Relaxed structures from a DFT study of As on W's site at the top of the slip by 1/2[1-11] on (110) in W (Im-3m)

They can include metastable forms and reference structures, such as a clean host or a free molecule. Learned potentials proposed many of the starting structures, and made any amorphous part.

A guest at one site (AsW119), relaxed in r2SCAN with the slip held:
120
Lattice="7.3183 -5.1748 0 1.8296 10.3497 0 0.4574 -1.2937 22.5901" pbc="T T T"
W 5.489 -3.881 1.03
W 1.83 -1.293 1.031
W 4.575 -1.294 1.031
W 7.318 -1.294 1.03
W 0.915 1.294 1.032
W 3.659 1.293 1.03
W 6.403 1.293 1.031
W 2.744 3.881 1.029
W 5.488 3.881 1.031
W 8.233 3.881 1.03
W 1.829 6.469 1.029
W 4.575 6.469 1.033
W 7.32 -5.174 3.276
W 3.66 -2.587 3.276
W 6.403 -2.587 3.276
W 2.745 0 3.276
W 5.488 0 3.277
W 8.235 -0.002 3.275
W 1.829 2.587 3.276
W 4.572 2.588 3.276
W 7.319 2.588 3.273
W 3.658 5.174 3.274
W 6.406 5.174 3.276
W 2.743 7.763 3.276
W 5.489 -3.885 5.516
W 1.832 -1.296 5.512
W 4.574 -1.294 5.526
W 7.317 -1.292 5.512
W 0.915 1.294 5.523
W 3.659 1.298 5.516
W 6.404 1.297 5.511
W 2.743 3.88 5.517
W 5.49 3.881 5.519
W 8.234 3.882 5.517
W 1.829 6.468 5.516
W 4.573 6.465 5.512
W 3.661 -2.595 7.741
W 6.399 -2.582 7.749
W 5.487 0.009 7.741
W 8.231 0.003 7.748
W 7.319 2.587 7.749
W 3.659 5.175 7.748
W 2.748 7.76 7.748
W 7.326 -5.182 7.765
W 2.748 -0.005 7.75
W 1.821 2.594 7.765
W 4.572 2.587 7.754
W 6.405 5.174 7.753
W 5.495 -3.876 9.995
W 1.837 -1.349 9.983
W 4.574 -1.294 9.966
W 7.309 -1.239 9.982
As 0.918 1.298 9.954
W 3.654 1.284 9.996
W 6.411 1.289 9.988
W 2.744 3.904 9.991
W 5.487 3.881 9.993
W 8.23 3.86 9.993
W 1.831 6.467 10.005
W 4.567 6.473 9.987
W 6.875 -3.842 12.36
W 3.198 -1.294 12.408
W 5.951 -1.292 12.41
W 2.27 1.254 12.361
W 5.026 1.305 12.421
W 7.764 1.294 12.431
W 1.389 3.925 12.448
W 4.118 3.885 12.426
W 6.861 3.876 12.428
W 3.213 6.47 12.428
W 5.953 6.457 12.42
W 2.27 9.011 12.45
W 5.04 -2.592 14.642
W 7.777 -2.593 14.647
W 1.372 0.005 14.647
W 4.107 0.005 14.642
W 3.194 2.589 14.648
W 7.784 5.174 14.647
W 6.856 0.001 14.667
W 5.943 2.588 14.664
W 8.691 2.585 14.668
W 2.288 5.176 14.668
W 5.033 5.175 14.664
W 4.122 7.762 14.667
W 6.861 -3.88 16.886
W 3.205 -1.293 16.888
W 5.943 -1.295 16.888
W 2.286 1.293 16.887
W 5.027 1.295 16.894
W 7.774 1.293 16.898
W 1.371 3.88 16.894
W 4.116 3.881 16.896
W 6.862 3.881 16.896
W 3.203 6.47 16.899
W 5.95 6.466 16.894
W 2.288 9.058 16.895
W 5.032 -2.587 19.135
W 7.774 -2.589 19.132
W 1.374 0.001 19.133
W 4.116 0 19.135
W 6.861 0 19.134
W 3.201 2.588 19.135
W 5.945 2.587 19.134
W 8.691 2.588 19.137
W 2.286 5.174 19.137
W 5.032 5.176 19.135
W 7.776 5.175 19.135
W 4.117 7.762 19.134
W 6.862 -3.881 21.38
W 3.202 -1.293 21.381
W 5.946 -1.294 21.379
W 2.286 1.294 21.379
W 5.032 1.294 21.379
W 7.775 1.294 21.379
W 1.371 3.881 21.38
W 4.117 3.881 21.379
W 6.861 3.882 21.38
W 3.203 6.469 21.38
W 5.946 6.469 21.38
W 2.288 9.056 21.379

A guest at one site (AsW119), relaxed in r2SCAN with the slip held:
120
Lattice="7.3183 -5.1748 0 1.8296 10.3497 0 0.4574 -1.2937 22.5901" pbc="T T T"
W 5.488 -3.881 1.031
W 1.831 -1.295 1.03
W 4.573 -1.294 1.03
W 7.321 -1.296 1.032
W 0.914 1.293 1.032
W 3.656 1.296 1.032
W 6.403 1.293 1.029
W 2.745 3.882 1.028
W 5.492 3.879 1.032
W 8.234 3.882 1.032
W 1.827 6.471 1.032
W 4.574 6.469 1.03
W 7.319 -5.175 3.274
W 3.659 -2.587 3.287
W 6.4 -2.584 3.266
W 2.748 -0.002 3.267
W 5.492 0.004 3.27
W 8.233 0 3.275
W 1.827 2.584 3.281
W 4.573 2.587 3.276
W 7.32 2.591 3.281
W 3.657 5.172 3.27
W 6.4 5.177 3.268
W 2.748 7.758 3.267
W 5.488 -3.88 5.515
W 1.831 -1.295 5.516
W 4.576 -1.292 5.506
W 7.317 -1.294 5.513
W 0.922 1.302 5.496
W 3.66 1.29 5.514
W 6.398 1.285 5.51
W 2.75 3.89 5.509
W 5.487 3.885 5.513
W 8.227 3.874 5.495
W 1.831 6.469 5.513
W 4.571 6.467 5.507
W 3.659 -2.587 7.747
W 6.397 -2.57 7.744
W 2.763 -0.001 7.744
W 5.492 -0.003 7.747
W 8.234 0 7.746
W 1.837 2.6 7.738
W 4.574 2.588 7.745
W 7.311 2.576 7.738
W 3.656 5.176 7.748
W 6.385 5.176 7.744
W 2.752 7.746 7.744
As 7.315 -5.178 7.752
W 5.465 -3.894 9.978
W 1.856 -1.282 9.983
W 4.574 -1.304 9.998
W 7.317 -1.304 9.981
W 0.905 1.31 9.996
W 3.657 1.294 9.975
W 6.398 1.297 9.988
W 2.75 3.877 9.991
W 5.489 3.88 9.979
W 8.244 3.868 10
W 1.828 6.481 9.98
W 4.575 6.477 9.998
W 6.87 -3.883 12.422
W 3.182 -1.298 12.414
W 5.946 -1.282 12.424
W 2.284 1.289 12.41
W 5.029 1.288 12.417
W 7.779 1.291 12.418
W 1.369 3.884 12.421
W 4.118 3.89 12.419
W 6.865 3.883 12.414
W 3.202 6.458 12.422
W 5.968 6.474 12.411
W 2.275 9.056 12.424
W 5.03 -2.586 14.662
W 7.776 -2.588 14.66
W 1.375 -0.002 14.659
W 4.117 0.002 14.663
W 6.862 0.002 14.663
W 3.202 2.586 14.659
W 5.946 2.588 14.66
W 8.692 2.588 14.661
W 2.285 5.173 14.663
W 5.03 5.173 14.663
W 7.773 5.178 14.66
W 4.119 7.76 14.662
W 6.86 -3.881 16.895
W 3.201 -1.294 16.897
W 5.947 -1.293 16.897
W 2.287 1.294 16.897
W 5.031 1.294 16.896
W 7.775 1.294 16.898
W 1.373 3.88 16.897
W 4.118 3.881 16.896
W 6.86 3.881 16.896
W 3.202 6.468 16.897
W 5.946 6.469 16.898
W 2.287 9.056 16.895
W 5.031 -2.587 19.137
W 7.775 -2.587 19.137
W 1.372 -0.001 19.136
W 4.117 0 19.137
W 6.862 0 19.135
W 3.202 2.586 19.135
W 5.945 2.588 19.138
W 8.69 2.587 19.137
W 2.288 5.174 19.137
W 5.031 5.175 19.136
W 7.776 5.175 19.136
W 4.116 7.762 19.137
W 6.861 -3.882 21.381
W 3.201 -1.293 21.381
W 5.945 -1.294 21.383
W 2.287 1.294 21.38
W 5.032 1.293 21.379
W 7.776 1.294 21.38
W 1.372 3.881 21.378
W 4.117 3.881 21.383
W 6.861 3.881 21.381
W 3.202 6.469 21.381
W 5.946 6.468 21.38
W 2.288 9.056 21.382

A guest at one site (AsW119), relaxed in r2SCAN with the slip held:
120
Lattice="7.3183 -5.1748 0 1.8296 10.3497 0 0.4574 -1.2937 22.5901" pbc="T T T"
W 5.485 -3.88 1.025
W 1.833 -1.296 1.025
W 4.574 -1.293 1.043
W 7.315 -1.291 1.025
W 0.915 1.293 1.031
W 3.663 1.293 1.025
W 6.407 1.297 1.028
W 2.742 3.877 1.039
W 5.489 3.881 1.033
W 8.235 3.886 1.04
W 1.829 6.468 1.034
W 4.572 6.464 1.028
W 7.311 -5.185 3.255
W 3.658 -2.588 3.265
W 6.405 -2.588 3.27
W 2.744 0 3.27
W 5.491 0.001 3.265
W 8.231 -0.001 3.276
W 1.836 2.596 3.255
W 4.575 2.585 3.276
W 7.311 2.579 3.272
W 3.666 5.183 3.273
W 6.402 5.179 3.276
W 2.747 7.764 3.275
W 5.47 -3.879 5.51
W 1.838 -1.308 5.511
W 4.575 -1.294 5.51
W 7.31 -1.281 5.513
As 0.915 1.298 5.513
W 3.677 1.29 5.509
W 6.405 1.292 5.51
W 2.752 3.89 5.51
W 5.489 3.88 5.513
W 8.226 3.872 5.51
W 1.829 6.468 5.509
W 4.574 6.47 5.51
W 6.406 -2.588 7.744
W 2.742 -0.001 7.744
W 8.231 -0.002 7.739
W 4.575 2.582 7.739
W 7.315 2.579 7.745
W 3.662 5.183 7.745
W 6.402 5.18 7.739
W 2.747 7.764 7.738
W 7.314 -5.179 7.76
W 3.658 -2.588 7.751
W 5.491 0.002 7.75
W 1.834 2.592 7.76
W 5.484 -3.881 10
W 1.836 -1.291 9.991
W 4.575 -1.293 9.961
W 7.312 -1.295 9.992
W 0.916 1.292 9.985
W 3.666 1.291 10
W 6.407 1.297 9.99
W 2.742 3.876 9.965
W 5.487 3.883 9.973
W 8.235 3.887 9.964
W 1.829 6.468 9.985
W 4.571 6.466 9.99
W 6.861 -3.879 12.425
W 3.207 -1.292 12.418
W 5.94 -1.297 12.419
W 2.286 1.294 12.424
W 5.032 1.3 12.427
W 7.776 1.291 12.423
W 1.37 3.885 12.413
W 4.114 3.88 12.407
W 6.865 3.882 12.407
W 3.202 6.471 12.423
W 5.944 6.46 12.429
W 2.29 9.055 12.414
W 5.031 -2.587 14.665
W 7.775 -2.588 14.662
W 1.373 0 14.662
W 4.117 -0.001 14.663
W 6.862 -0.001 14.664
W 3.201 2.59 14.663
W 5.946 2.588 14.661
W 8.689 2.589 14.662
W 2.288 5.173 14.661
W 5.032 5.174 14.662
W 7.776 5.173 14.662
W 4.116 7.764 14.663
W 6.861 -3.881 16.897
W 3.202 -1.294 16.898
W 5.946 -1.294 16.897
W 2.286 1.294 16.897
W 5.032 1.294 16.898
W 7.776 1.294 16.895
W 1.372 3.882 16.898
W 4.117 3.88 16.895
W 6.86 3.882 16.898
W 3.202 6.468 16.898
W 5.946 6.468 16.897
W 2.287 9.056 16.897
W 5.032 -2.587 19.138
W 7.776 -2.587 19.138
W 1.372 0 19.139
W 4.116 0 19.138
W 6.861 0.001 19.14
W 3.203 2.588 19.136
W 5.946 2.587 19.135
W 8.69 2.587 19.137
W 2.287 5.175 19.135
W 5.031 5.175 19.141
W 7.776 5.174 19.137
W 4.116 7.762 19.138
W 6.86 -3.881 21.382
W 3.203 -1.294 21.381
W 5.945 -1.295 21.382
W 2.287 1.294 21.383
W 5.029 1.296 21.383
W 7.775 1.292 21.379
W 1.375 3.879 21.383
W 4.117 3.883 21.379
W 6.864 3.879 21.383
W 3.199 6.471 21.384
W 5.947 6.47 21.381
W 2.287 9.056 21.383

A guest at one site (AsW119), relaxed in r2SCAN with the slip held:
120
Lattice="7.3183 -5.1748 0 1.8296 10.3497 0 0.4574 -1.2937 22.5901" pbc="T T T"
W 5.489 -3.881 1.03
W 1.829 -1.294 1.031
W 4.575 -1.293 1.023
W 7.316 -1.295 1.033
W 0.921 1.304 1.015
W 3.659 1.291 1.033
W 6.397 1.285 1.028
W 2.751 3.89 1.028
W 5.489 3.884 1.032
W 8.228 3.873 1.015
W 1.831 6.469 1.032
W 4.573 6.467 1.023
As 7.317 -5.179 3.278
W 3.659 -2.587 3.272
W 6.395 -2.572 3.272
W 2.762 -0.002 3.27
W 5.489 0 3.271
W 8.233 0.001 3.27
W 1.837 2.597 3.271
W 4.574 2.588 3.271
W 7.312 2.579 3.27
W 3.659 5.175 3.272
W 6.385 5.179 3.27
W 2.753 7.746 3.272
W 5.488 -3.879 5.511
W 1.83 -1.295 5.512
W 4.576 -1.292 5.517
W 7.316 -1.296 5.505
W 0.922 1.303 5.523
W 3.658 1.291 5.505
W 6.397 1.286 5.509
W 2.751 3.889 5.51
W 5.49 3.883 5.505
W 8.226 3.873 5.523
W 1.832 6.47 5.506
W 4.571 6.467 5.517
W 7.318 -5.175 7.739
W 3.66 -2.588 7.729
W 2.749 -0.002 7.749
W 5.49 0.004 7.743
W 8.233 0 7.739
W 1.828 2.583 7.732
W 4.574 2.588 7.74
W 7.32 2.59 7.733
W 3.657 5.172 7.743
W 6.399 5.178 7.749
W 6.402 -2.584 7.751
W 2.746 7.759 7.751
W 5.488 -3.881 9.983
W 1.831 -1.295 9.981
W 4.575 -1.295 9.988
W 7.32 -1.296 9.979
W 0.914 1.293 9.983
W 3.654 1.299 9.981
W 6.402 1.294 9.988
W 2.744 3.883 9.987
W 5.493 3.877 9.98
W 8.235 3.88 9.982
W 1.827 6.47 9.981
W 4.574 6.471 9.988
W 6.86 -3.881 12.42
W 3.2 -1.295 12.421
W 5.946 -1.292 12.418
W 2.289 1.292 12.421
W 5.034 1.29 12.42
W 7.777 1.294 12.423
W 1.373 3.88 12.42
W 4.116 3.883 12.419
W 6.859 3.883 12.419
W 3.201 6.468 12.42
W 5.946 6.469 12.422
W 2.286 9.058 12.419
W 5.031 -2.588 14.663
W 7.775 -2.587 14.664
W 1.371 0 14.663
W 4.117 0 14.664
W 6.861 0 14.661
W 3.202 2.586 14.661
W 5.945 2.588 14.665
W 8.69 2.587 14.662
W 2.288 5.175 14.664
W 5.031 5.175 14.663
W 7.776 5.175 14.663
W 4.117 7.763 14.664
W 6.861 -3.881 16.899
W 3.2 -1.293 16.899
W 5.945 -1.294 16.901
W 2.288 1.294 16.897
W 5.032 1.293 16.896
W 7.776 1.294 16.898
W 1.373 3.88 16.896
W 4.116 3.882 16.901
W 6.862 3.88 16.898
W 3.201 6.469 16.898
W 5.946 6.468 16.899
W 2.287 9.056 16.899
W 5.031 -2.588 19.138
W 7.778 -2.589 19.14
W 1.371 -0.001 19.14
W 4.114 0.002 19.14
W 6.86 -0.001 19.137
W 3.202 2.588 19.136
W 5.949 2.586 19.14
W 8.691 2.587 19.14
W 2.285 5.177 19.14
W 5.032 5.175 19.138
W 7.775 5.175 19.139
W 4.118 7.762 19.138
W 6.858 -3.878 21.376
W 3.206 -1.295 21.377
W 5.949 -1.29 21.38
W 2.284 1.29 21.389
W 5.031 1.294 21.385
W 7.778 1.297 21.389
W 1.372 3.881 21.385
W 4.114 3.878 21.379
W 6.857 3.883 21.377
W 3.205 6.465 21.376
W 5.946 6.469 21.395
W 2.287 9.056 21.383

A guest at one site (AsW119), relaxed in r2SCAN with the slip held:
120
Lattice="7.3183 -5.1748 0 1.8296 10.3497 0 0.4574 -1.2937 22.5901" pbc="T T T"
W 5.471 -3.879 1.028
W 1.838 -1.31 1.028
W 4.575 -1.295 1.028
W 7.309 -1.277 1.029
As 0.916 1.299 1.023
W 3.677 1.291 1.026
W 6.403 1.293 1.028
W 2.751 3.889 1.029
W 5.488 3.88 1.028
W 8.227 3.871 1.029
W 1.829 6.468 1.028
W 4.575 6.47 1.028
W 7.312 -5.184 3.283
W 3.657 -2.588 3.277
W 6.403 -2.587 3.272
W 2.745 -0.001 3.271
W 5.49 0.002 3.276
W 8.231 -0.001 3.267
W 1.836 2.596 3.283
W 4.574 2.584 3.267
W 7.312 2.579 3.271
W 3.665 5.183 3.27
W 6.404 5.178 3.266
W 2.747 7.764 3.266
W 5.485 -3.879 5.513
W 1.831 -1.296 5.513
W 4.574 -1.294 5.496
W 7.316 -1.291 5.514
W 0.915 1.294 5.507
W 3.663 1.292 5.513
W 6.406 1.298 5.51
W 2.742 3.877 5.5
W 5.489 3.881 5.505
W 8.236 3.885 5.499
W 1.83 6.468 5.506
W 4.572 6.464 5.51
W 7.319 -5.174 7.741
W 3.66 -2.586 7.743
W 6.402 -2.587 7.743
W 2.745 -0.001 7.742
W 5.489 -0.001 7.743
W 8.235 -0.003 7.74
W 1.83 2.588 7.741
W 4.571 2.59 7.739
W 7.318 2.587 7.744
W 3.66 5.176 7.745
W 6.406 5.172 7.74
W 2.742 7.764 7.74
W 5.489 -3.883 9.985
W 1.829 -1.293 9.985
W 4.574 -1.293 9.984
W 7.32 -1.291 9.986
W 0.915 1.293 9.983
W 3.66 1.294 9.985
W 6.404 1.296 9.979
W 2.745 3.878 9.987
W 5.489 3.883 9.989
W 8.232 3.88 9.987
W 1.828 6.469 9.988
W 4.574 6.467 9.98
W 6.861 -3.879 12.422
W 3.202 -1.295 12.421
W 5.946 -1.295 12.421
W 2.286 1.295 12.422
W 5.033 1.295 12.421
W 7.778 1.291 12.421
W 1.372 3.882 12.425
W 4.117 3.882 12.421
W 6.862 3.881 12.426
W 3.201 6.47 12.424
W 5.945 6.467 12.42
W 2.286 9.056 12.422
W 5.031 -2.587 14.666
W 7.776 -2.588 14.665
W 1.372 -0.001 14.665
W 4.116 0.001 14.663
W 6.86 0.001 14.667
W 3.202 2.588 14.664
W 5.946 2.587 14.662
W 8.69 2.586 14.666
W 2.287 5.175 14.662
W 5.031 5.175 14.669
W 7.776 5.174 14.664
W 4.117 7.762 14.664
W 6.86 -3.881 16.9
W 3.203 -1.294 16.899
W 5.945 -1.294 16.899
W 2.287 1.293 16.9
W 5.029 1.296 16.901
W 7.775 1.293 16.897
W 1.374 3.879 16.901
W 4.118 3.882 16.897
W 6.864 3.879 16.902
W 3.2 6.47 16.902
W 5.947 6.469 16.899
W 2.287 9.057 16.901
W 7.773 -2.584 19.133
W 1.372 0 19.14
W 4.12 -0.002 19.133
W 6.864 0.005 19.137
W 3.198 2.583 19.146
W 5.946 2.587 19.142
W 8.694 2.592 19.148
W 2.287 5.175 19.142
W 5.028 5.17 19.137
W 7.772 5.177 19.134
W 4.119 7.759 19.133
W 5.031 -2.587 19.151
W 6.862 -3.881 21.379
W 3.202 -1.294 21.38
W 5.948 -1.292 21.373
W 2.293 1.304 21.365
W 5.031 1.291 21.384
W 7.768 1.285 21.38
W 1.371 3.88 21.384
W 4.123 3.89 21.381
W 6.861 3.884 21.385
W 3.204 6.47 21.384
W 5.944 6.468 21.374
W 2.28 9.044 21.366
